Relaxed structures: Fm-3m RbI(100) on Fd-3m Si(100)

1 cell of RbI(100) on 2 of Si(100), with [01-1] along [001]; the film is strained by +5.0% and +5.0% in the plane and −1.0% along its normal. The learned potential PET-MAD placed the film on the substrate, for up to three pairs of terminations. DFT then relaxed up to 6 Å on each side of the interface, with the rest of the substrate held and the rest of the film rigid, and the same atoms of each slab alone.

The interface (4 H, 5 I, 5 Rb and 34 Si atoms), relaxed in r2SCAN+rVV10:
48
Lattice="3.8403 3.8403 0 -3.8403 3.8403 0 0 0 53.76" pbc="T T F"
H -1.917 5.5 6.572
H 1.923 5.5 6.572
H -1.926 3.691 7.722
H 1.915 3.691 7.722
Si -1.92 2.223 7.946
Si 1.92 2.223 7.946
Si -0.001 1.895 9.237
Si -0.001 5.736 9.237
Si 0 3.818 10.594
Si 0 7.658 10.594
Si -1.921 3.842 11.95
Si 1.92 3.842 11.95
Si -1.92 1.92 13.305
Si 1.92 1.92 13.305
Si 0 1.92 14.662
Si 0 5.76 14.662
Si 0 0 16.02
Si 0 3.84 16.02
Si -1.92 3.84 17.378
Si 1.92 3.84 17.378
Si -1.92 1.92 18.735
Si 1.92 1.92 18.735
Si 0 1.92 20.093
Si 0 5.76 20.093
Si 0 0 21.451
Si 0 3.84 21.451
Si -1.92 3.84 22.809
Si 1.92 3.84 22.809
Si -1.92 1.92 24.166
Si 1.92 1.92 24.166
Si -0.009 1.918 25.472
Si 0.01 5.759 25.583
Si 0.017 0.078 26.897
Si 0.018 3.759 26.896
Si -1.913 3.783 28.273
Si 1.926 3.896 28.278
Si -1.025 5.758 29.248
Si 1.335 5.762 29.597
I -1.661 5.726 32.216
Rb -1.436 1.866 32.69
Rb -1.73 5.714 36.129
I -1.752 1.876 36.247
Rb -1.779 1.859 39.822
I -1.779 5.699 39.822
I -1.787 1.858 43.454
Rb -1.768 5.708 43.459
Rb -1.778 1.86 47.058
I -1.78 5.699 47.104

The strained slab of Fm-3m RbI(100) alone (5 I and 5 Rb atoms), relaxed in r2SCAN+rVV10:
10
Lattice="3.8403 3.8403 0 -3.8403 3.8403 0 0 0 28" pbc="T T F"
I -1.814 5.703 6.699
Rb -1.812 1.858 6.752
I -1.84 1.855 10.371
Rb -1.839 5.691 10.365
Rb -1.847 1.847 14.018
I -1.847 5.688 14.018
Rb -1.836 5.696 17.655
I 1.986 5.687 17.65
Rb -1.846 1.849 21.255
I -1.848 5.687 21.3
